Relaxed point defects in In4Te3 (Pnnm)

Each is one defect in a periodic cell, named by the atoms that it adds and removes. Nearby atoms may have rearranged, and its site needn't be the most stable one. Unless it was free, the lattice is the bulk crystal's, which may come from another functional.

One In vacancy (In47Te36), relaxed in r2SCAN+rVV10:
83
Lattice="-12.8379 0 0 0 0 -13.3631 -12.8379 -15.7131 -13.3631" pbc="T T T"
In -17.841 -14.587 -24.495
Te -14.697 -14.54 -24.497
In -23.829 -15.103 -22.26
Te -21.067 -14.198 -22.272
In -12.457 -12.737 -22.349
Te -17.514 -12.194 -22.29
In -14.843 -11.245 -22.276
In -17.824 -14.565 -20.045
Te -14.704 -14.538 -20.045
In -21.281 -12.343 -20.045
Te -11.092 -11.348 -20.045
In -18.941 -10.785 -20.045
Te -14.64 -9.383 -20.045
In -17.387 -8.47 -20.045
In -23.829 -15.103 -17.829
Te -21.067 -14.198 -17.817
Te -17.514 -12.194 -17.799
In -14.843 -11.245 -17.813
Te -8.274 -9.026 -17.816
In -11.413 -8.934 -17.786
Te -17.388 -6.686 -17.818
In -14.247 -6.747 -17.815
In -12.457 -12.737 -17.74
In -17.841 -14.587 -15.594
Te -14.697 -14.54 -15.592
In -21.295 -12.335 -15.598
Te -11.081 -11.288 -15.578
Te -14.625 -9.366 -15.585
In -17.369 -8.465 -15.585
Te -11.029 -6.372 -15.565
In -6.754 -4.975 -15.591
Te -14.6 -4.347 -15.596
In -4.429 -3.384 -15.59
In -18.979 -10.734 -15.528
In -8.292 -7.309 -15.523
In -23.824 -15.076 -13.363
Te -21.057 -14.186 -13.363
In -12.457 -12.702 -13.363
Te -17.499 -12.206 -13.363
In -14.838 -11.223 -13.363
Te -8.322 -9.13 -13.363
In -14.232 -6.753 -13.363
Te -17.389 -6.675 -13.363
In -10.825 -4.501 -13.363
Te -8.169 -3.509 -13.363
In -13.158 -2.928 -13.363
Te -4.619 -1.52 -13.363
In -1.868 -0.605 -13.363
In -18.979 -10.734 -11.198
In -8.292 -7.309 -11.204
Te -11.029 -6.372 -11.161
In -21.295 -12.335 -11.128
Te -11.081 -11.288 -11.148
Te -14.625 -9.366 -11.141
In -17.369 -8.465 -11.141
In -6.754 -4.975 -11.135
Te -14.6 -4.347 -11.13
In -4.429 -3.384 -11.136
Te -10.984 -1.163 -11.141
In -7.846 -1.11 -11.142
In -10.841 -4.524 -8.954
Te -8.274 -9.026 -8.91
In -11.413 -8.934 -8.941
Te -17.388 -6.686 -8.908
In -14.247 -6.747 -8.911
Te -8.187 -3.515 -8.923
In -13.151 -2.919 -8.908
Te -4.625 -1.515 -8.911
In -1.873 -0.606 -8.903
In -8.29 -7.25 -6.682
Te -11.038 -6.339 -6.682
In -6.754 -4.925 -6.682
Te -14.598 -4.348 -6.682
In -4.418 -3.362 -6.682
Te -10.963 -1.185 -6.682
In -7.812 -1.103 -6.682
In -13.151 -2.919 -4.455
Te -4.625 -1.515 -4.452
In -1.873 -0.606 -4.46
In -10.841 -4.524 -4.409
Te -8.187 -3.515 -4.441
Te -10.984 -1.163 -2.222
In -7.846 -1.11 -2.221

One interstitial H atom (HIn48Te36, charge +1), loosely relaxed in r2SCAN+rVV10:
85
Lattice="-12.8379 0 0 0 0 -13.3631 0 -15.7131 0" pbc="T T T"
Te -4.685 -12.196 -13.36
In -2.031 -11.224 -13.358
H -12.253 -8.51 -13.36
Te -4.526 -6.65 -13.354
In -0.323 -2.917 -13.359
In -1.874 -0.602 -13.36
Te -4.632 -1.486 -13.347
In -8.388 -12.363 -11.159
Te -11.089 -11.436 -11.157
In -6.713 -4.919 -11.154
In -5.075 -14.61 -11.136
Te -1.913 -14.516 -11.126
In -6.075 -10.774 -11.093
Te -1.8 -9.364 -11.142
In -4.56 -8.436 -11.136
Te -11.059 -6.338 -11.138
Te -1.752 -4.342 -11.14
In -4.396 -3.345 -11.122
Te -10.958 -1.213 -11.127
In -7.794 -1.122 -11.123
In -8.316 -7.184 -11.034
In -10.977 -15.122 -8.928
Te -8.251 -14.199 -8.915
Te -4.69 -12.197 -8.892
In -2.05 -11.18 -8.91
Te -8.342 -9.072 -8.918
In -11.52 -8.972 -8.937
Te -4.545 -6.655 -8.905
In -1.393 -6.738 -8.901
In -10.841 -4.499 -8.905
Te -8.182 -3.528 -8.9
In -0.33 -2.934 -8.885
Te -4.625 -1.489 -8.886
In -1.865 -0.611 -8.914
In -12.689 -12.917 -8.726
In -5.166 -14.64 -6.671
Te -1.917 -14.504 -6.674
In -8.452 -12.321 -6.687
Te -11.122 -11.361 -6.68
In -6.114 -10.755 -6.667
Te -1.827 -9.338 -6.675
In -4.587 -8.427 -6.672
In -8.304 -7.29 -6.684
Te -11.053 -6.369 -6.68
In -6.761 -4.968 -6.685
Te -1.791 -4.35 -6.682
In -4.451 -3.371 -6.67
Te -10.979 -1.184 -6.69
In -7.842 -1.153 -6.695
In -12.676 -12.913 -4.648
Te -8.24 -14.193 -4.464
Te -4.69 -12.198 -4.461
Te -8.344 -9.074 -4.455
In -1.393 -6.74 -4.45
In -10.852 -4.513 -4.451
Te -8.201 -3.521 -4.473
In -0.331 -2.936 -4.459
Te -4.624 -1.483 -4.454
In -10.969 -15.121 -4.446
In -2.047 -11.186 -4.439
In -11.522 -8.974 -4.438
Te -4.544 -6.651 -4.436
In -1.861 -0.61 -4.439
In -8.313 -7.184 -2.337
In -5.072 -14.611 -2.212
Te -1.914 -14.515 -2.222
In -8.39 -12.363 -2.215
Te -11.09 -11.446 -2.204
In -6.08 -10.772 -2.245
Te -1.807 -9.364 -2.214
In -4.567 -8.436 -2.215
Te -11.059 -6.346 -2.217
In -6.723 -4.909 -2.24
Te -1.761 -4.341 -2.226
In -4.405 -3.336 -2.223
Te -10.956 -1.21 -2.249
In -7.791 -1.121 -2.247
In -10.965 -15.169 -0.003
Te -8.224 -14.248 -0.01
In -12.651 -12.953 -0.007
In -10.882 -9.622 -0.004
Te -8.18 -8.918 -0.007
In -1.293 -6.802 0.001
In -10.825 -4.479 -0.001
Te -8.168 -3.513 -0.002

One interstitial H atom (HIn48Te36, charge -1), relaxed in r2SCAN+rVV10:
85
Lattice="-12.8379 0 0 0 0 -13.3631 0 -15.7131 0" pbc="T T T"
In -10.982 -15.18 -13.36
Te -8.145 -14.647 -13.36
Te -4.676 -12.178 -13.362
In -2.004 -11.269 -13.359
In -1.361 -6.773 -13.359
Te -4.524 -6.635 -13.358
In -10.821 -4.46 -13.36
In -0.329 -2.908 -13.36
Te -4.62 -1.493 -13.358
In -1.871 -0.584 -13.36
In -8.457 -12.314 -11.554
In -4.588 -8.451 -11.154
In -5.072 -14.572 -11.138
Te -1.897 -14.516 -11.127
Te -11.118 -11.383 -11.124
In -6.153 -10.762 -11.095
Te -1.831 -9.376 -11.147
In -8.296 -7.181 -11.097
Te -11.057 -6.316 -11.123
In -6.752 -4.887 -11.091
Te -1.764 -4.336 -11.136
In -4.418 -3.34 -11.126
Te -10.992 -1.239 -11.11
In -7.791 -1.138 -11.057
Te -8.233 -14.176 -8.997
In -10.947 -15.114 -8.919
In -12.528 -12.815 -8.898
Te -4.7 -12.182 -8.908
In -2.024 -11.237 -8.914
Te -8.334 -9.062 -8.944
In -11.493 -8.974 -8.93
In -1.375 -6.764 -8.906
Te -4.529 -6.666 -8.909
In -10.85 -4.488 -8.876
Te -8.197 -3.511 -8.854
In -0.329 -2.903 -8.906
Te -4.626 -1.486 -8.885
In -1.876 -0.585 -8.898
In -5.095 -14.572 -6.673
Te -1.918 -14.5 -6.678
In -8.433 -12.435 -6.686
Te -11.078 -11.373 -6.683
In -6.169 -10.757 -6.675
Te -1.832 -9.367 -6.684
In -4.588 -8.453 -6.679
In -8.277 -7.292 -6.692
Te -11.042 -6.385 -6.676
In -6.747 -4.961 -6.691
Te -1.78 -4.35 -6.689
In -4.437 -3.367 -6.674
Te -10.95 -1.175 -6.682
In -7.779 -0.943 -6.679
In -12.525 -12.813 -4.483
Te -4.683 -12.173 -4.46
In -10.85 -4.488 -4.476
Te -8.196 -3.524 -4.508
In -0.328 -2.903 -4.477
Te -4.623 -1.487 -4.457
In -1.873 -0.585 -4.462
In -10.946 -15.111 -4.445
Te -8.23 -14.172 -4.378
In -2.011 -11.226 -4.447
Te -8.333 -9.056 -4.439
In -11.49 -8.981 -4.449
In -1.381 -6.758 -4.447
Te -4.536 -6.664 -4.444
In -6.146 -10.768 -2.261
In -8.296 -7.18 -2.276
In -6.744 -4.892 -2.287
Te -10.99 -1.233 -2.258
In -7.802 -1.131 -2.313
In -5.07 -14.561 -2.226
Te -1.892 -14.518 -2.227
Te -11.11 -11.38 -2.244
Te -1.829 -9.375 -2.213
In -4.588 -8.452 -2.206
Te -11.057 -6.319 -2.232
Te -1.758 -4.333 -2.239
In -4.41 -3.344 -2.229
In -8.449 -12.308 -1.802
In -12.487 -12.805 -0.016
H -8.72 -11.624 -0.011
In -11.43 -8.976 -0.01
Te -8.287 -8.859 -0.009
Te -8.16 -3.51 -0.001

One interstitial Na atom (In48NaTe36, charge +1), relaxed in r2SCAN+rVV10:
85
Lattice="-12.8379 0 0 0 0 -13.3631 0 -15.7131 0" pbc="T T T"
Na -5.979 -15.09 -13.351
In -2.065 -11.191 -13.362
In -11.497 -8.932 -13.359
In -1.355 -6.775 -13.361
Te -4.519 -6.629 -13.355
In -0.276 -2.953 -13.358
In -1.826 -0.625 -13.36
In -6.112 -10.743 -11.17
Te -1.854 -14.557 -11.103
In -8.472 -12.258 -11.102
Te -11.149 -11.333 -11.115
Te -1.83 -9.343 -11.138
In -4.582 -8.417 -11.134
In -8.27 -7.295 -11.144
Te -11.012 -6.363 -11.134
In -6.726 -4.985 -11.144
Te -1.676 -4.394 -11.112
In -4.353 -3.508 -11.061
Te -10.963 -1.215 -11.131
In -7.845 -1.146 -11.088
In -4.889 -14.518 -10.646
In -10.973 -15.128 -8.905
Te -8.217 -14.208 -8.944
In -12.517 -12.81 -8.898
Te -4.673 -12.073 -8.867
In -1.976 -11.203 -8.908
Te -8.325 -9.067 -8.903
In -11.491 -8.942 -8.907
In -1.351 -6.784 -8.898
Te -4.515 -6.65 -8.896
In -10.792 -4.492 -8.92
Te -8.139 -3.515 -8.918
In -0.281 -2.94 -8.882
Te -4.596 -1.551 -8.905
In -1.833 -0.633 -8.866
In -5.066 -14.551 -6.681
Te -1.903 -14.52 -6.672
In -8.445 -12.392 -6.691
Te -11.089 -11.373 -6.682
In -6.26 -10.632 -6.681
Te -1.802 -9.346 -6.683
In -4.545 -8.436 -6.683
In -8.3 -7.263 -6.688
Te -11.037 -6.343 -6.693
In -6.712 -4.976 -6.681
Te -1.732 -4.384 -6.683
In -4.387 -3.407 -6.672
Te -10.921 -1.2 -6.686
In -7.765 -1.103 -6.683
In -10.968 -15.125 -4.459
In -12.516 -12.809 -4.475
Te -4.67 -12.073 -4.495
Te -8.341 -9.065 -4.477
In -11.508 -8.938 -4.483
In -1.368 -6.778 -4.451
Te -4.536 -6.649 -4.463
In -10.8 -4.507 -4.459
In -0.28 -2.945 -4.469
In -1.83 -0.637 -4.487
Te -8.215 -14.194 -4.435
In -1.974 -11.198 -4.448
Te -8.149 -3.522 -4.449
Te -4.595 -1.545 -4.443
In -4.873 -14.506 -2.706
In -8.483 -12.243 -2.273
Te -1.681 -4.394 -2.254
In -4.359 -3.513 -2.306
In -7.825 -1.136 -2.279
Te -1.841 -14.557 -2.247
Te -11.158 -11.318 -2.245
In -6.114 -10.744 -2.179
Te -1.835 -9.334 -2.222
In -4.589 -8.415 -2.223
In -8.276 -7.299 -2.231
Te -11.019 -6.368 -2.233
In -6.738 -4.983 -2.241
Te -10.944 -1.22 -2.249
In -11.236 -15.185 -0.009
Te -8.592 -14.02 -0.014
In -12.574 -12.742 -0.005
Te -4.71 -12.197 -0.001
Te -8.332 -9.08 -0.007
In -10.776 -4.511 -0.007
Te -8.119 -3.539 0.001
Te -4.438 -1.796 0.001

One interstitial F atom (FIn48Te36, charge +1), loosely relaxed in r2SCAN+rVV10:
85
Lattice="-12.8379 0 0 0 0 -13.3631 0 -15.7131 0" pbc="T T T"
In -0.265 -2.971 -13.344
F -5.65 -14.98 -11.158
Te -1.596 -14.79 -11.166
In -4.081 -13.643 -11.162
In -8.433 -12.389 -11.166
Te -11.087 -11.387 -11.156
In -6.273 -10.593 -11.174
Te -1.816 -9.333 -11.167
In -4.554 -8.409 -11.157
In -8.285 -7.272 -11.159
Te -11.051 -6.398 -11.164
In -6.766 -4.938 -11.169
Te -1.746 -4.397 -11.161
In -4.4 -3.426 -11.162
Te -10.997 -1.236 -11.17
In -7.387 -0.883 -11.141
In -10.986 -15.168 -8.954
In -0.274 -2.978 -8.956
Te -8.239 -14.229 -8.941
In -12.482 -12.814 -8.904
Te -4.666 -12.074 -8.929
In -1.937 -11.187 -8.927
Te -8.342 -9.083 -8.941
In -11.492 -8.976 -8.943
In -1.367 -6.772 -8.897
Te -4.534 -6.665 -8.908
In -10.795 -4.549 -8.933
Te -8.169 -3.532 -8.934
Te -4.638 -1.551 -8.936
In -1.903 -0.738 -8.78
In -5.109 -14.608 -6.76
Te -1.923 -14.516 -6.71
In -8.476 -12.407 -6.714
Te -11.118 -11.38 -6.681
Te -1.834 -9.387 -6.678
In -4.564 -8.46 -6.711
In -8.266 -7.263 -6.73
Te -11.036 -6.387 -6.696
In -6.758 -4.93 -6.728
Te -1.769 -4.374 -6.69
In -4.424 -3.385 -6.708
Te -10.968 -1.224 -6.72
In -7.81 -1.143 -6.703
In -6.307 -10.638 -6.466
In -11.006 -15.165 -4.482
Te -8.251 -14.26 -4.49
In -12.542 -12.838 -4.477
Te -4.735 -12.225 -4.479
In -2.06 -11.291 -4.479
Te -8.371 -9.086 -4.489
In -11.644 -8.926 -4.491
Te -4.562 -6.685 -4.473
In -1.443 -6.7 -4.467
In -10.855 -4.504 -4.483
Te -8.194 -3.546 -4.478
In -0.33 -2.91 -4.482
Te -4.634 -1.517 -4.476
In -1.893 -0.595 -4.481
In -6.33 -10.623 -2.501
In -8.482 -12.409 -2.256
Te -11.118 -11.369 -2.271
Te -1.847 -9.382 -2.282
Te -11.039 -6.396 -2.272
Te -1.748 -4.367 -2.271
In -4.415 -3.408 -2.269
Te -10.966 -1.224 -2.252
In -5.13 -14.635 -2.205
Te -1.937 -14.529 -2.241
In -4.58 -8.455 -2.235
In -8.269 -7.269 -2.242
In -6.758 -4.939 -2.249
In -7.818 -1.154 -2.244
In -1.914 -0.749 -0.179
In -12.485 -12.812 -0.053
In -1.374 -6.762 -0.056
In -10.978 -15.16 -0.014
Te -8.229 -14.229 -0.036
Te -4.673 -12.1 -0.044
In -1.95 -11.192 -0.039
Te -8.341 -9.079 -0.025
In -11.497 -8.975 -0.021
Te -4.538 -6.658 -0.035
In -10.798 -4.557 -0.039
Te -8.17 -3.55 -0.032
Te -4.647 -1.57 -0.028

One interstitial F atom (FIn96Te72, charge -1), relaxed in r2SCAN+rVV10:
169
Lattice="12.8379 0 13.3631 -12.8379 0 13.3631 12.8379 -15.7131 0" pbc="T T T"
Te 10.935 -14.522 2.236
In 6.731 -10.766 2.238
In 8.275 -8.447 2.239
In 4.543 -7.279 2.227
In 6.084 -4.959 2.235
Te 1.883 -1.203 2.224
In 14.698 -15.125 4.449
In 13.168 -12.799 4.445
In 10.839 -11.23 4.449
Te 8.177 -12.194 4.452
Te 4.532 -9.058 4.456
Te 8.309 -6.665 4.469
In 1.99 -4.503 4.455
Te 4.651 -3.543 4.475
In -0.328 -2.917 4.458
In -1.868 -0.596 4.461
In 7.775 -14.597 6.686
Te 10.938 -14.52 6.685
In 4.433 -12.346 6.684
Te 14.609 -11.377 6.675
In 6.753 -10.76 6.698
Te 11.031 -9.363 6.66
In 8.282 -8.429 6.724
In 4.546 -7.283 6.695
Te 1.797 -6.353 6.696
In 6.098 -4.971 6.716
Te -1.766 -4.329 6.689
In 8.408 -3.382 6.711
Te 1.889 -1.201 6.672
In 5.053 -1.111 6.671
In 14.699 -15.127 8.9
Te 4.612 -14.214 8.906
Te 17.45 -14.205 8.9
In 13.162 -12.807 8.892
Te 8.184 -12.197 8.91
In 10.842 -11.236 8.872
Te 4.526 -9.068 8.922
In 1.364 -8.975 8.921
In 14.188 -8.965 8.903
In -1.364 -6.739 8.919
In 11.443 -6.743 8.903
In 1.987 -4.483 8.908
Te 4.639 -3.498 8.91
In -0.329 -2.901 8.922
Te -4.626 -1.515 8.909
Te 8.216 -1.495 8.918
In -1.875 -0.588 8.914
Te 8.3 -6.671 8.953
Te 11.139 -9.341 11.017
In 7.758 -14.64 11.11
In 20.605 -14.599 11.144
Te 10.922 -14.517 11.142
In 4.457 -12.332 11.133
In 17.238 -12.337 11.127
Te 14.579 -11.373 11.132
In 4.556 -7.259 11.13
Te 14.626 -6.361 11.128
Te 1.793 -6.345 11.135
In 6.074 -4.929 11.125
Te -1.778 -4.33 11.136
Te 11.069 -4.337 11.128
In -4.441 -3.368 11.143
In 8.404 -3.37 11.142
Te 1.87 -1.173 11.142
In -7.791 -1.13 11.133
In 5.028 -1.096 11.149
Te 1.777 -11.382 11.151
In 6.802 -10.772 11.191
Te -1.809 -9.36 11.157
In 8.37 -8.449 11.327
In 1.86 -15.128 13.361
In 14.617 -15.047 13.357
Te 4.603 -14.222 13.358
Te 17.408 -14.195 13.357
In 0.327 -12.805 13.363
In 13.013 -12.732 13.366
Te 8.15 -12.389 13.367
Te 21.009 -12.191 13.363
In -2.001 -11.233 13.374
In 10.682 -11.052 13.382
F 9.084 -9.39 13.382
Te 17.359 -9.063 13.358
In 1.37 -8.972 13.363
Te 4.536 -9.04 13.359
In 14.176 -8.978 13.359
In 11.375 -6.781 13.377
Te -4.532 -6.661 13.373
In -1.363 -6.742 13.368
Te 8.231 -6.42 13.375
In 1.979 -4.48 13.359
In 14.822 -4.502 13.359
Te -8.194 -3.536 13.369
Te 4.638 -3.508 13.368
In -0.34 -2.9 13.367
In 12.498 -2.926 13.369
Te -4.633 -1.505 13.375
Te 8.214 -1.509 13.373
In -1.883 -0.582 13.373
In 10.967 -0.597 13.372
In 8.375 -8.449 15.42
In 7.757 -14.642 15.631
In 20.605 -14.6 15.591
Te 10.922 -14.518 15.609
In 4.457 -12.332 15.58
In 17.237 -12.335 15.585
Te 1.775 -11.385 15.587
Te 14.578 -11.371 15.608
In 6.799 -10.766 15.564
Te -1.808 -9.361 15.593
In 4.555 -7.257 15.59
Te 14.626 -6.365 15.588
Te 1.79 -6.347 15.582
In 6.071 -4.927 15.6
Te -1.78 -4.333 15.585
Te 11.066 -4.331 15.599
In -4.442 -3.369 15.606
In 8.4 -3.367 15.606
Te 1.877 -1.171 15.569
In -7.791 -1.132 15.596
In 5.029 -1.097 15.577
Te 11.15 -9.333 15.741
In 14.701 -15.129 17.816
Te 4.61 -14.214 17.808
Te 17.452 -14.204 17.812
In 13.164 -12.809 17.834
Te 8.185 -12.199 17.822
Te 4.529 -9.068 17.793
In 1.363 -8.975 17.802
In 14.188 -8.962 17.825
In -1.365 -6.741 17.82
Te 8.297 -6.673 17.799
In 11.447 -6.735 17.842
In 1.982 -4.486 17.809
Te 4.632 -3.499 17.829
In -0.334 -2.907 17.815
Te -4.625 -1.52 17.844
Te 8.217 -1.496 17.831
In -1.875 -0.591 17.833
In 10.844 -11.238 17.879
In 4.433 -12.345 20.03
In 6.753 -10.76 20.043
In 8.28 -8.428 20.023
In 4.551 -7.283 20.024
Te 1.804 -6.354 20.021
In 6.101 -4.969 20.009
Te -1.767 -4.332 20.04
In 8.408 -3.378 20.042
Te 1.888 -1.199 20.043
In 7.779 -14.6 20.051
Te 10.942 -14.519 20.064
Te 14.609 -11.379 20.064
Te 11.028 -9.363 20.088
In 5.051 -1.109 20.054
In 14.699 -15.125 22.272
In 13.168 -12.798 22.284
Te 8.178 -12.194 22.273
In 10.839 -11.229 22.3
Te 4.531 -9.058 22.259
Te 8.306 -6.661 22.281
In 1.992 -4.498 22.259
Te 4.654 -3.539 22.263
In -0.331 -2.919 22.28
In -1.868 -0.596 22.284
Te 10.936 -14.521 24.513
In 6.731 -10.766 24.501
In 8.274 -8.447 24.504
In 4.542 -7.279 24.493
In 6.084 -4.959 24.49
Te 1.882 -1.203 24.494

One interstitial Be atom (BeIn48Te36, charge +2), loosely relaxed in r2SCAN+rVV10:
85
Lattice="-12.8379 0 0 0 0 -13.3631 0 -15.7131 0" pbc="T T T"
Te -4.681 -12.26 -13.361
Be -10.57 -10.062 -13.361
In -12.377 -8.239 -13.352
Te -4.595 -6.734 -13.36
Te -4.622 -1.491 -13.349
Te -11.003 -11.338 -11.283
In -8.383 -12.429 -11.153
Te -1.797 -9.415 -11.173
Te -11.021 -6.324 -11.157
Te -1.743 -4.299 -11.16
In -5.061 -14.638 -11.104
Te -1.893 -14.523 -11.111
In -6.08 -10.84 -11.116
In -4.566 -8.507 -11.086
In -8.296 -7.296 -11.11
In -6.741 -4.979 -11.134
In -4.434 -3.375 -11.139
Te -10.931 -1.234 -11.13
In -7.765 -1.145 -11.117
In -11.464 -9.004 -8.961
In -10.948 -15.133 -8.941
Te -8.223 -14.229 -8.895
Te -4.632 -12.198 -8.887
In -1.993 -11.175 -8.898
Te -8.308 -9.11 -8.929
In -1.345 -6.754 -8.947
Te -4.507 -6.665 -8.921
In -10.806 -4.536 -8.86
Te -8.154 -3.572 -8.894
Te -4.601 -1.539 -8.883
In -1.864 -0.635 -8.938
In -0.231 -2.889 -8.776
In -12.654 -12.931 -8.733
In -5.097 -14.598 -6.68
Te -1.868 -14.533 -6.678
In -8.411 -12.326 -6.688
Te -11.085 -11.374 -6.688
In -6.067 -10.768 -6.669
Te -1.776 -9.316 -6.682
In -4.548 -8.432 -6.676
In -8.251 -7.345 -6.685
Te -11.018 -6.444 -6.685
In -6.729 -5.012 -6.684
Te -1.741 -4.401 -6.687
In -4.406 -3.428 -6.676
Te -10.957 -1.209 -6.692
In -7.763 -1.172 -6.674
In -12.661 -12.945 -4.69
In -0.242 -2.903 -4.56
Te -8.221 -14.22 -4.48
Te -4.636 -12.203 -4.471
In -1.994 -11.186 -4.471
In -10.816 -4.551 -4.501
Te -8.167 -3.579 -4.466
Te -4.61 -1.532 -4.465
In -10.945 -15.133 -4.437
Te -8.306 -9.114 -4.447
In -11.462 -9.018 -4.417
In -1.336 -6.764 -4.423
Te -4.502 -6.666 -4.427
In -1.867 -0.638 -4.425
In -4.556 -8.514 -2.271
In -8.296 -7.301 -2.259
Te -10.933 -1.231 -2.254
In -5.054 -14.643 -2.246
Te -1.892 -14.525 -2.243
In -8.387 -12.419 -2.212
In -6.079 -10.84 -2.227
Te -1.79 -9.423 -2.197
Te -11.017 -6.333 -2.203
In -6.74 -4.983 -2.242
Te -1.753 -4.304 -2.209
In -4.445 -3.362 -2.213
In -7.766 -1.144 -2.249
Te -11.009 -11.328 -2.06
In -10.943 -15.181 -0.006
Te -8.188 -14.302 -0.01
In -12.548 -12.909 0
In -2.029 -11.333 -0.002
Te -8.331 -9.084 -0.001
In -1.724 -6.338 -0.002
In -10.787 -4.429 -0.004
Te -8.126 -3.521 0
In -0.252 -2.822 -0.004
In -1.881 -0.571 0.001

One interstitial Be atom (BeIn48Te36), loosely relaxed in r2SCAN+rVV10:
85
Lattice="-12.8379 0 0 0 0 -13.3631 0 -15.7131 0" pbc="T T T"
In -2.026 -11.224 -13.349
In -11.51 -8.955 -13.293
In -1.333 -6.748 -13.296
In -10.814 -4.496 -13.348
In -0.32 -2.915 -13.341
Be -6.449 -7.918 -12.645
In -8.438 -12.491 -11.198
Te -11.065 -11.39 -11.153
In -7.746 -1.126 -11.158
In -5.052 -14.583 -11.126
Te -1.885 -14.502 -11.131
In -6.093 -10.956 -11.07
Te -2.013 -9.316 -11.137
Te -10.802 -6.408 -11.133
Te -1.789 -4.322 -11.148
In -4.425 -3.214 -11.132
Te -10.931 -1.219 -11.149
In -6.782 -4.729 -11.003
In -4.813 -8.465 -10.871
In -7.994 -7.24 -10.865
In -10.985 -15.161 -8.906
Te -8.22 -14.306 -8.919
In -12.493 -12.809 -8.925
In -1.967 -11.204 -8.903
In -11.485 -8.996 -8.902
In -1.333 -6.722 -8.899
In -10.845 -4.499 -8.921
In -0.333 -2.908 -8.904
Te -4.601 -1.396 -8.856
In -1.843 -0.555 -8.884
Te -4.596 -12.269 -8.838
Te -8.324 -9.168 -8.834
Te -4.507 -6.559 -8.829
Te -8.24 -3.366 -8.785
In -5.038 -14.569 -6.664
Te -1.855 -14.482 -6.653
In -8.37 -12.417 -6.708
Te -11.037 -11.411 -6.686
In -6.073 -10.781 -6.687
Te -1.788 -9.336 -6.683
In -4.556 -8.437 -6.675
In -8.282 -7.273 -6.713
Te -11.048 -6.376 -6.702
In -6.761 -4.933 -6.718
Te -1.789 -4.315 -6.688
In -4.456 -3.31 -6.656
Te -11.005 -1.212 -6.668
In -7.837 -1.108 -6.646
Te -8.2 -14.297 -4.498
Te -4.616 -12.159 -4.461
Te -8.313 -9.081 -4.532
In -11.472 -8.989 -4.482
In -1.354 -6.72 -4.455
Te -4.512 -6.623 -4.489
In -10.875 -4.508 -4.468
Te -8.216 -3.551 -4.482
In -10.977 -15.139 -4.442
In -12.476 -12.787 -4.434
In -1.962 -11.207 -4.446
In -0.36 -2.92 -4.423
Te -4.634 -1.438 -4.441
In -1.864 -0.571 -4.449
In -4.525 -8.472 -2.352
In -8.305 -7.251 -2.377
In -5.028 -14.558 -2.253
In -8.385 -12.432 -2.294
Te -1.862 -14.478 -2.233
Te -11.036 -11.357 -2.195
In -6.13 -10.756 -2.218
Te -1.773 -9.334 -2.205
Te -11.056 -6.37 -2.211
In -6.74 -4.944 -2.238
Te -1.81 -4.339 -2.189
In -4.463 -3.289 -2.223
Te -10.963 -1.238 -2.244
In -7.784 -1.158 -2.235
Te -8.216 -9.176 -0.247
Te -4.652 -6.613 -0.163
Te -8.237 -14.33 -0.076
In -11.005 -15.157 -0.023
In -12.517 -12.801 -0.009
Te -4.676 -12.209 -0.041
Te -8.166 -3.513 -0.024
Te -4.606 -1.384 -0.029
In -1.831 -0.559 -0.016

One interstitial Be atom (BeIn48Te36, charge +1, atomic moments summing to 0.6 μB), relaxed in r2SCAN+rVV10:
85
Lattice="-12.8379 0 0 0 0 -13.3631 0 -15.7131 0" pbc="T T T"
In -11.568 -8.968 -13.325
In -1.301 -6.73 -13.332
In -0.328 -2.911 -13.35
Be -6.425 -7.905 -12.602
In -8.451 -12.449 -11.162
Te -11.076 -11.375 -11.151
In -5.041 -14.587 -11.13
Te -1.88 -14.496 -11.128
In -6.131 -10.863 -11.125
Te -1.887 -9.347 -11.144
Te -10.93 -6.374 -11.138
In -6.725 -4.825 -11.099
Te -1.765 -4.344 -11.146
In -4.391 -3.262 -11.144
Te -10.941 -1.219 -11.145
In -7.773 -1.117 -11.143
In -4.603 -8.47 -10.902
In -8.205 -7.242 -10.911
In -10.97 -15.156 -8.909
Te -8.208 -14.269 -8.912
In -12.489 -12.814 -8.914
Te -4.631 -12.175 -8.893
In -1.966 -11.216 -8.88
In -11.498 -8.999 -8.875
In -1.329 -6.725 -8.867
In -10.859 -4.489 -8.894
Te -8.205 -3.494 -8.863
In -0.344 -2.903 -8.887
Te -4.62 -1.438 -8.887
In -1.86 -0.559 -8.895
Te -8.33 -9.139 -8.85
Te -4.503 -6.581 -8.839
In -5.033 -14.568 -6.69
Te -1.865 -14.485 -6.668
In -8.381 -12.391 -6.688
Te -11.045 -11.402 -6.677
In -6.078 -10.77 -6.671
Te -1.793 -9.331 -6.674
In -4.56 -8.431 -6.658
In -8.277 -7.281 -6.683
Te -11.043 -6.381 -6.691
In -6.758 -4.941 -6.68
Te -1.789 -4.319 -6.678
In -4.453 -3.324 -6.672
Te -10.98 -1.221 -6.681
In -7.812 -1.128 -6.676
In -10.978 -15.142 -4.455
Te -8.206 -14.28 -4.487
Te -4.62 -12.178 -4.467
Te -8.324 -9.09 -4.494
In -11.481 -8.986 -4.473
In -1.349 -6.728 -4.457
Te -4.507 -6.619 -4.464
In -10.88 -4.51 -4.465
Te -8.218 -3.538 -4.472
Te -4.634 -1.438 -4.459
In -1.866 -0.568 -4.452
In -12.48 -12.791 -4.437
In -1.96 -11.203 -4.449
In -0.357 -2.916 -4.428
In -4.547 -8.494 -2.354
In -8.287 -7.222 -2.373
In -8.399 -12.432 -2.26
In -6.732 -4.912 -2.255
In -5.044 -14.574 -2.249
Te -1.874 -14.487 -2.227
Te -11.034 -11.356 -2.191
In -6.12 -10.794 -2.249
Te -1.788 -9.336 -2.207
Te -11.05 -6.379 -2.217
Te -1.807 -4.343 -2.198
In -4.445 -3.281 -2.233
Te -10.956 -1.227 -2.244
In -7.789 -1.134 -2.232
Te -8.215 -9.093 -0.154
Te -4.641 -6.655 -0.104
In -10.988 -15.156 -0.015
Te -8.22 -14.295 -0.032
In -12.507 -12.809 -0.015
Te -4.683 -12.181 -0.019
In -2.02 -11.247 -0.009
In -10.823 -4.484 -0.014
Te -8.167 -3.536 -0.014
Te -4.615 -1.414 -0.008
In -1.842 -0.561 -0.005
